Relaxed structures from a DFT study of an In dangling bond (backed by two P and one O) near the interface of HfO2 on In-terminated InP(001)

They can include metastable forms and reference structures, such as a clean host or a free molecule. Learned potentials proposed many of the starting structures, and made any amorphous part.

A reaction's end (H3Hf40In48O91P40, net moment 1 μB), relaxed in HSE06:
222
Lattice="11.8136 0 0 0 11.8136 0 -0.8021 0.7051 27.9106" pbc="T T T"
O 1.272 1.681 0.216
In 9.243 5.451 0.155
In 11.733 8.783 0.277
In 5.36 9.383 0.294
In 8.692 0.645 0.683
In 11.629 3.35 0.788
In 2.719 0.19 1.132
P 7.094 4.587 1.512
P 10.038 7.515 1.639
P 4.077 7.647 1.614
P 1.46 4.962 1.745
P 7.189 10.642 1.657
P 4.309 1.946 1.852
P 1.062 10.403 1.976
P 10.174 1.869 2.219
In 5.636 6.117 3.009
In 8.623 9.063 3.134
In 11.58 6.178 3.208
In 5.73 0.283 3.25
In 2.716 3.391 3.282
In 8.444 3.354 3.331
In 2.708 8.991 3.323
In 11.548 0.164 3.494
P 7.087 7.594 4.581
P 1.29 1.762 4.722
P 10.057 4.744 4.728
P 4.238 4.78 4.74
P 4.197 10.587 4.678
P 7.115 1.742 4.795
P 1.189 7.604 4.795
P 9.992 10.492 4.788
In 5.653 9.058 6.138
In 2.718 0.248 6.196
In 8.58 0.221 6.238
In 5.614 3.233 6.218
In 11.519 3.187 6.164
In 2.695 6.151 6.234
In 8.55 6.189 6.176
In 11.531 9.082 6.251
P 1.173 4.668 7.648
P 4.15 1.744 7.679
P 10.085 1.683 7.68
P 7.104 4.687 7.69
P 4.162 7.642 7.689
P 10.037 7.608 7.686
P 7.112 10.515 7.662
P 1.208 10.593 7.673
In 2.631 3.208 9.128
In 8.583 3.162 9.121
In 11.512 6.126 9.143
In 5.629 12.024 9.071
In 5.601 6.137 9.178
In 2.642 9.087 9.16
In 8.584 9.06 9.179
In 11.533 12.013 9.2
P 7.107 1.641 10.566
P 1.177 1.75 10.628
P 10.052 4.626 10.593
P 4.043 4.701 10.645
P 1.142 7.612 10.639
P 7.116 7.575 10.649
P 4.15 10.594 10.559
P 10.107 10.456 10.686
In 5.545 3.115 11.938
In 5.604 9.105 12.011
In 8.562 11.93 12.044
In 2.682 12.072 12.012
In -0.243 3.271 12.123
In 8.58 6.036 12.106
In 2.527 6.153 12.199
In -0.322 8.932 12.297
P 10.016 1.695 13.423
P 6.991 4.535 13.426
P 4.113 7.729 13.517
P 1.314 10.568 13.497
P 4.171 1.675 13.562
P 7.06 10.501 13.558
P 9.994 7.346 13.736
P 0.974 4.794 13.758
In 2.844 3.449 14.733
In 11.351 11.867 14.705
In 8.306 2.896 14.819
In 5.604 6.138 14.775
In 8.402 8.889 14.993
In 5.766 12.11 15.03
In 2.974 9.405 15.056
O 10.183 10.185 15.172
O 3.985 5.086 15.602
In 11 6.006 15.78
O 7.19 1.51 15.909
O 9.475 4.306 15.87
O 7.062 7.172 15.874
O 4.465 10.658 15.997
H 2.161 8.926 16.489
O -0.414 7.927 16.739
O 2.507 3.075 16.778
O -0.217 11.819 16.763
O 0.93 5.632 17.134
O 8.596 9.043 17.143
Hf 10.702 9.855 17.053
Hf 3.092 5.101 17.424
O 5.034 1.154 17.626
O 6.972 3.614 17.703
Hf 8.903 4.079 17.767
O 6.791 11.24 17.779
O 9.086 2.039 17.902
O 10.246 5.737 17.908
O 2.967 7.102 17.858
Hf 7.165 7.409 17.858
Hf 4.811 10.859 17.944
O -0.04 2.787 17.978
Hf 7.074 1.518 18.138
Hf 3.363 2.015 18.243
Hf 0.951 7.537 18.239
O 5.794 8.813 18.252
O 0.591 9.534 18.33
O 9.73 11.112 18.315
Hf 10.895 1.063 18.393
O 4.363 3.857 18.352
O 5.459 6.322 18.384
O 2.908 11.781 18.428
Hf 0.05 4.527 18.797
O 7.83 5.599 18.909
Hf 8.075 10.183 19.029
O 2.016 4.828 19.211
Hf 5.961 4.555 19.433
Hf 4.223 7.664 19.42
O 8.483 7.973 19.385
O 3.963 9.774 19.537
O 9.904 4.127 19.58
O 0.418 11.87 19.63
Hf 1.848 10.426 19.686
O 6.269 2.575 19.842
O -0.24 6.84 19.874
O 7.683 12.262 19.886
Hf 9.49 6.312 19.99
O 2.116 8.178 19.956
O 3.052 2.459 20.163
O 10.369 1.462 20.518
O 4.12 5.618 20.507
O 6.778 9.804 20.633
O 9.465 10.138 20.61
O 4.971 12.095 20.694
O 0.276 4.046 20.789
Hf 2.283 4.283 21.172
Hf 10.933 11.444 21.273
Hf 6.716 1.378 21.395
Hf 10.204 3.266 21.446
O 4.832 7.994 21.374
O 0.523 9.876 21.357
Hf 4.954 10.201 21.446
O 6.461 4.982 21.47
O 2.807 11.068 21.521
O 9.266 5.185 21.696
Hf 0.973 7.777 21.731
Hf 3.337 1.24 21.771
O 8.204 2.714 22.041
Hf 8.194 9.871 22.134
O 1.932 2.656 22.324
Hf 4.987 6.127 22.32
O 1.809 5.966 22.362
O 4.957 2.076 22.541
O 8.205 7.951 22.499
O 6.7 11.376 22.62
O 0.41 12.228 22.647
O 9.673 11.151 22.871
O -0.475 7.714 22.959
O 2.267 8.738 23.004
O 3.876 4.526 23.068
Hf 7.817 4.576 23.141
O -0.664 3.329 23.239
Hf 1.604 10.655 23.297
O 4.612 10.148 23.436
O 2.707 0.757 23.789
O 6.51 6.058 23.834
Hf 0.733 2.018 23.939
O 4.031 6.801 24.107
O 6.481 3.287 24.295
O 9.076 5.877 24.26
O 8.032 9.796 24.27
Hf 4.533 2.99 24.4
Hf 2.238 5.648 24.409
O -0.063 9.989 24.376
Hf 8.063 7.688 24.477
O 8.89 3.369 24.609
Hf 6.243 10.83 24.629
O 2.162 3.558 24.678
O 10.827 0.826 24.807
O 0.201 5.858 24.764
O 6 8.451 24.811
Hf 3.721 8.777 24.812
Hf -0.107 7.991 24.931
Hf 9.859 10.74 24.852
O 5.245 0.905 24.981
Hf 10.453 4.585 25.047
O 2.459 10.356 25.14
O 1.966 7.566 25.29
O 7.905 11.985 25.274
O 9.797 8.514 25.39
Hf 7.674 2.109 25.545
Hf 5.514 6.54 25.705
O -0.098 3.104 25.777
Hf 3.397 12.076 25.805
O 4.875 4.633 25.912
O 1.408 1.148 25.989
O 4.819 10.415 26.123
O 3.677 2.381 26.387
O 7.377 6.795 26.385
O 4.163 7.709 26.639
Hf -0.689 1.18 26.689
Hf 1.805 3.236 26.66
O 2.176 5.193 26.712
O 10.463 11.062 26.877
O 9.24 1.846 26.988
O 9.988 4.968 26.987
O 0.253 8.206 27.082
H 7.458 9.221 27.062
O 6.665 2.451 27.274
H 7.579 9.915 27.311
In 2.051 7.157 27.52
In 5.02 3.614 27.809
O 3.19 11.648 27.794

A reaction's end (H3Hf40In48O91P40, net moment 1 μB), relaxed in HSE06:
222
Lattice="11.8136 0 0 0 11.8136 0 -0.8021 0.7051 27.9106" pbc="T T T"
In 5.365 8.925 0.022
O 1.354 1.623 0.215
In 9.111 5.611 0.199
In 11.717 8.821 0.25
In 8.782 0.249 0.576
In 11.598 3.154 0.793
In 2.824 0.057 1.067
H 6.581 10.115 1.307
P 7.167 4.478 1.531
P 1.363 4.856 1.709
P 3.963 7.485 1.68
P 10.06 7.508 1.664
P 4.317 1.88 1.871
P 1.084 10.369 1.973
P 10.092 1.695 2.14
P 7.275 10.889 2.307
In 5.636 6.046 3.001
In 11.575 6.094 3.239
In 2.668 3.321 3.252
In 2.652 8.906 3.34
In 8.617 8.974 3.289
In 8.463 3.186 3.358
In 11.557 0.137 3.48
In 5.529 0.346 3.546
P 7.052 7.488 4.637
P 1.275 1.713 4.747
P 4.225 4.698 4.713
P 10.032 4.659 4.734
P 1.15 7.532 4.832
P 10.055 10.437 4.832
P 4.068 10.497 4.794
P 7.092 1.749 4.938
In 11.514 3.14 6.185
In 2.703 6.088 6.224
In 8.537 6.097 6.209
In 5.625 9.001 6.171
In 2.64 0.197 6.278
In 5.586 3.243 6.301
In 11.538 9.025 6.315
In 8.587 11.965 6.26
P 10.078 1.635 7.7
P 4.122 1.703 7.707
P 1.176 4.622 7.656
P 10.014 7.547 7.704
P 4.142 7.58 7.711
P 7.101 10.46 7.673
P 7.086 4.665 7.765
P 1.172 10.54 7.756
In 8.575 3.112 9.143
In 11.515 6.084 9.15
In 5.624 11.988 9.075
In 2.618 3.171 9.157
In 5.584 6.119 9.231
In 2.642 9.037 9.192
In 8.571 9.01 9.195
In 11.504 11.981 9.248
P 7.093 1.601 10.58
P 10.049 4.591 10.595
P 4.151 10.559 10.566
P 1.164 1.719 10.652
P 4.026 4.668 10.671
P 1.132 7.571 10.656
P 7.104 7.554 10.682
P 10.081 10.416 10.706
In 5.542 3.088 11.948
In 5.6 9.091 12.036
In 2.684 12.041 12.016
In -0.248 3.251 12.134
In 8.584 6.008 12.109
In 8.549 11.901 12.059
In 2.519 6.127 12.221
In -0.328 8.906 12.304
P 10.008 1.677 13.416
P 6.992 4.515 13.424
P 4.109 7.706 13.528
P 1.314 10.539 13.493
P 4.164 1.653 13.564
P 7.052 10.488 13.574
P 9.993 7.327 13.732
P 0.964 4.771 13.769
In 2.84 3.429 14.73
In 11.358 11.858 14.685
In 8.32 2.895 14.82
In 5.618 6.124 14.776
In 8.41 8.879 14.985
In 5.77 12.115 15.033
In 2.976 9.39 15.057
O 10.188 10.178 15.153
O 3.99 5.067 15.579
In 11.013 6.002 15.77
O 7.207 1.506 15.896
O 9.489 4.31 15.858
O 7.077 7.167 15.864
O 4.473 10.645 15.978
H 2.171 8.939 16.503
O -0.395 7.933 16.712
O -0.208 11.822 16.74
O 2.511 3.069 16.776
Hf 10.712 9.857 17.035
O 0.946 5.639 17.115
O 8.612 9.044 17.132
Hf 3.106 5.099 17.405
O 5.051 1.154 17.584
O 6.995 3.626 17.677
Hf 8.926 4.085 17.759
O 2.987 7.1 17.831
Hf 7.187 7.412 17.848
O 6.805 11.242 17.757
O 9.096 2.044 17.881
O -0.059 2.811 17.941
O 10.264 5.748 17.89
Hf 4.827 10.862 17.916
Hf 7.088 1.525 18.116
Hf 3.39 2.018 18.229
Hf 0.971 7.544 18.21
O 5.814 8.815 18.24
O 4.386 3.862 18.326
O 0.593 9.539 18.313
O 9.746 11.12 18.299
Hf 10.905 1.075 18.366
O 5.477 6.325 18.363
O 2.925 11.787 18.398
Hf 0.067 4.538 18.782
O 7.849 5.606 18.897
Hf 8.092 10.193 19.012
O 2.037 4.833 19.188
Hf 5.982 4.567 19.415
Hf 4.239 7.662 19.396
O 8.503 7.979 19.377
O 3.97 9.774 19.497
O 9.921 4.153 19.579
O 0.43 11.884 19.597
Hf 1.858 10.443 19.655
O 6.284 2.59 19.811
O -0.216 6.848 19.855
O 2.132 8.183 19.926
O 7.703 12.278 19.858
Hf 9.514 6.321 19.976
O 3.077 2.466 20.145
O 10.383 1.483 20.493
O 4.139 5.607 20.491
O 6.797 9.811 20.613
O 9.472 10.146 20.596
O 4.994 12.114 20.656
O 0.308 4.047 20.762
Hf 2.315 4.286 21.148
Hf 10.942 11.466 21.239
O 4.841 7.986 21.346
O 0.534 9.887 21.329
Hf 6.755 1.417 21.376
Hf 10.239 3.284 21.45
Hf 4.964 10.213 21.371
O 6.494 5.008 21.451
O 2.817 11.09 21.468
O 9.309 5.227 21.706
Hf 0.994 7.786 21.697
Hf 3.38 1.252 21.76
O 8.233 2.753 22.023
Hf 8.201 9.895 22.123
O 1.976 2.669 22.307
O 1.812 5.968 22.345
Hf 5.005 6.117 22.308
O 5.008 2.093 22.523
O 8.199 7.982 22.52
O 6.746 11.44 22.565
O 0.418 12.258 22.598
O 9.688 11.163 22.844
O -0.446 7.72 22.938
O 2.316 8.76 22.939
O 3.917 4.513 23.045
Hf 7.869 4.621 23.135
O -0.611 3.335 23.205
Hf 1.603 10.682 23.242
O 4.667 10.17 23.345
O 2.715 0.731 23.74
O 6.506 6.027 23.841
Hf 0.752 2.052 23.898
O 4.003 6.766 24.112
O 6.561 3.285 24.318
O 9.076 5.952 24.325
O 7.996 9.855 24.277
O -0.065 10.017 24.324
Hf 4.61 3.008 24.404
Hf 2.188 5.663 24.39
Hf 8.022 7.75 24.491
Hf 6.246 10.974 24.549
O 8.976 3.46 24.566
O 2.188 3.575 24.675
O 5.966 8.379 24.738
Hf 3.74 8.802 24.686
O 10.861 0.876 24.761
O 0.149 5.886 24.816
Hf 9.863 10.796 24.824
O 5.209 0.945 24.926
Hf -0.128 8.039 24.903
O 2.454 10.349 25.075
Hf 10.397 4.687 25.242
O 1.94 7.591 25.242
O 7.965 12.101 25.157
O 9.779 8.587 25.38
Hf 7.823 2.183 25.584
Hf 5.482 6.53 25.683
O -0.081 3.215 25.835
Hf 3.399 12.055 25.778
O 1.434 1.199 25.931
O 4.818 10.418 25.927
O 4.96 4.595 25.963
O 3.706 2.37 26.422
O 7.32 6.848 26.401
Hf -0.619 1.206 26.648
O 4.135 7.78 26.614
Hf 1.844 3.257 26.657
O 2.208 5.224 26.677
O 10.588 11.09 26.815
O 9.408 2.045 26.934
O 0.204 8.196 27.07
O 9.804 5.065 27.188
O 6.742 2.281 27.298
In 1.986 7.151 27.493
O 3.235 11.479 27.725
In 5.122 3.465 27.819
H 8.257 11.206 27.774

A reaction's end (HHf40In48O91P40, net moment 1 μB), relaxed in HSE06:
220
Lattice="11.8136 0 0 0 11.8136 0 -0.8021 0.7051 27.9106" pbc="T T T"
O 1.33 1.643 0.228
In 9.138 5.599 0.183
In 11.73 8.83 0.269
In 5.296 9.305 0.262
In 8.844 0.193 0.53
In 11.596 3.194 0.801
In 2.745 0.16 1.146
P 7.173 4.509 1.522
P 10.078 7.487 1.646
P 4.042 7.567 1.623
P 1.394 4.876 1.705
P 7.046 10.521 1.702
P 4.342 1.92 1.861
P 1.075 10.378 1.998
P 10.067 1.733 2.131
In 5.665 6.078 2.994
In 8.53 8.993 3.116
In 11.585 6.092 3.234
In 5.672 0.189 3.276
In 2.686 3.338 3.256
In 2.694 8.931 3.336
In 8.463 3.224 3.353
In 11.512 0.157 3.465
P 7.073 7.521 4.613
P 1.274 1.712 4.72
P 4.237 4.725 4.694
P 10.04 4.672 4.738
P 9.971 10.425 4.729
P 4.141 10.524 4.73
P 7.08 1.661 4.8
P 1.172 7.542 4.798
In 2.672 0.193 6.22
In 11.519 3.135 6.171
In 5.595 3.178 6.205
In 2.705 6.098 6.218
In 8.54 6.116 6.193
In 5.631 9.009 6.152
In 11.498 9.036 6.23
In 8.572 11.96 6.217
P 1.177 4.625 7.641
P 10.069 1.624 7.667
P 4.126 1.701 7.674
P 7.078 4.628 7.694
P 4.148 7.588 7.696
P 10.02 7.563 7.683
P 1.162 10.538 7.681
P 7.103 10.465 7.663
In 8.572 3.109 9.113
In 2.626 3.17 9.134
In 11.513 6.09 9.133
In 5.62 11.99 9.061
In 5.591 6.092 9.187
In 2.624 9.045 9.155
In 8.575 9.017 9.183
In 11.509 11.971 9.208
P 4.136 10.56 10.546
P 7.092 1.604 10.566
P 1.162 1.714 10.625
P 10.044 4.59 10.576
P 1.131 7.576 10.642
P 4.031 4.665 10.654
P 7.104 7.538 10.652
P 10.088 10.419 10.695
In 5.541 3.087 11.943
In 5.594 9.08 12.007
In 8.549 11.903 12.047
In 2.677 12.044 12.007
In -0.249 3.247 12.117
In 8.582 6.005 12.101
In 2.521 6.127 12.204
In -0.327 8.906 12.299
P 10.004 1.678 13.416
P 6.989 4.513 13.425
P 4.106 7.71 13.518
P 1.309 10.544 13.496
P 4.161 1.653 13.563
P 7.046 10.48 13.558
P 9.987 7.327 13.734
P 0.964 4.77 13.757
In 2.84 3.436 14.734
In 11.348 11.856 14.694
In 8.311 2.887 14.826
In 5.61 6.126 14.773
In 8.4 8.879 14.992
In 5.769 12.105 15.029
In 2.976 9.394 15.057
O 10.176 10.179 15.168
O 3.985 5.076 15.594
In 10.999 6.006 15.781
O 7.19 1.504 15.912
O 9.473 4.303 15.872
O 7.06 7.168 15.876
O 4.467 10.652 15.996
H 2.163 8.925 16.494
O -0.414 7.935 16.734
O 2.506 3.077 16.783
O -0.228 11.827 16.753
Hf 10.697 9.861 17.05
O 0.934 5.644 17.128
O 8.595 9.047 17.143
Hf 3.095 5.107 17.418
O 5.038 1.159 17.623
O 6.978 3.623 17.705
Hf 8.909 4.085 17.772
O 6.793 11.246 17.787
O 9.083 2.044 17.903
O 10.249 5.745 17.9
O 2.974 7.107 17.857
Hf 7.169 7.418 17.859
Hf 4.814 10.865 17.94
O -0.06 2.807 17.966
Hf 7.074 1.525 18.145
Hf 3.372 2.025 18.245
Hf 0.957 7.55 18.229
O 4.37 3.87 18.348
O 5.796 8.821 18.256
O 0.59 9.546 18.324
O 9.732 11.119 18.319
Hf 10.893 1.075 18.385
O 5.463 6.332 18.391
O 2.911 11.791 18.422
Hf 0.053 4.541 18.795
O 7.835 5.611 18.907
Hf 8.078 10.192 19.036
O 2.022 4.834 19.201
Hf 5.969 4.568 19.435
Hf 4.226 7.674 19.421
O 8.485 7.986 19.39
O 3.964 9.785 19.533
O 9.906 4.153 19.592
O 0.416 11.885 19.619
Hf 1.847 10.444 19.678
O 6.271 2.591 19.844
O -0.235 6.852 19.865
O 2.117 8.192 19.949
O 7.689 12.28 19.891
Hf 9.499 6.326 19.988
O 3.059 2.471 20.162
O 10.375 1.489 20.517
O 4.119 5.622 20.517
O 6.778 9.824 20.641
O 9.462 10.154 20.619
O 4.981 12.115 20.7
O 0.289 4.06 20.783
Hf 2.294 4.298 21.164
Hf 10.933 11.473 21.267
Hf 6.735 1.41 21.406
O 4.828 8.002 21.375
O 0.524 9.896 21.353
Hf 4.948 10.219 21.434
Hf 10.221 3.292 21.466
O 6.475 5.012 21.472
O 2.809 11.091 21.503
O 9.287 5.228 21.714
Hf 0.984 7.8 21.727
Hf 3.358 1.26 21.776
O 8.219 2.753 22.044
Hf 8.189 9.907 22.144
O 1.957 2.681 22.325
Hf 4.993 6.136 22.327
O 1.804 5.978 22.363
O 4.98 2.107 22.54
O 8.19 7.991 22.527
O 6.717 11.423 22.623
O 0.416 12.262 22.625
O 9.671 11.187 22.867
O -0.462 7.733 22.96
O 2.289 8.764 22.981
O 3.899 4.537 23.083
O -0.639 3.357 23.24
Hf 7.849 4.626 23.151
Hf 1.602 10.684 23.277
O 4.626 10.179 23.423
O 2.707 0.75 23.766
Hf 0.738 2.061 23.921
O 6.507 6.067 23.851
O 4.014 6.8 24.125
O 6.534 3.288 24.32
O 9.076 5.948 24.319
O 8.016 9.849 24.29
Hf 4.587 3.014 24.411
Hf 2.202 5.67 24.406
O -0.066 10.022 24.361
Hf 8.032 7.747 24.499
O 8.938 3.457 24.587
Hf 6.233 10.901 24.623
O 2.164 3.587 24.685
O 10.851 0.87 24.783
O 0.157 5.89 24.821
O 5.978 8.456 24.792
Hf 3.726 8.803 24.783
Hf 9.86 10.788 24.846
O 5.209 0.915 24.946
Hf -0.127 8.033 24.928
O 2.455 10.369 25.123
Hf 10.402 4.668 25.21
O 1.946 7.598 25.269
O 7.933 12.043 25.284
O 9.783 8.575 25.403
Hf 7.776 2.166 25.59
Hf 5.483 6.547 25.708
Hf 3.387 12.09 25.786
O 1.418 1.213 25.941
O -0.092 3.21 25.851
O 4.947 4.62 25.963
O 4.823 10.434 26.107
O 3.699 2.388 26.393
O 7.334 6.858 26.402
O 4.15 7.756 26.638
Hf -0.638 1.209 26.667
Hf 1.838 3.271 26.668
O 2.206 5.233 26.684
O 9.384 2.041 26.923
O 10.498 11.104 26.856
O 0.232 8.224 27.084
O 9.823 5.062 27.167
O 6.74 2.32 27.301
In 2.032 7.177 27.497
In 5.121 3.499 27.815
O 3.145 11.603 27.761
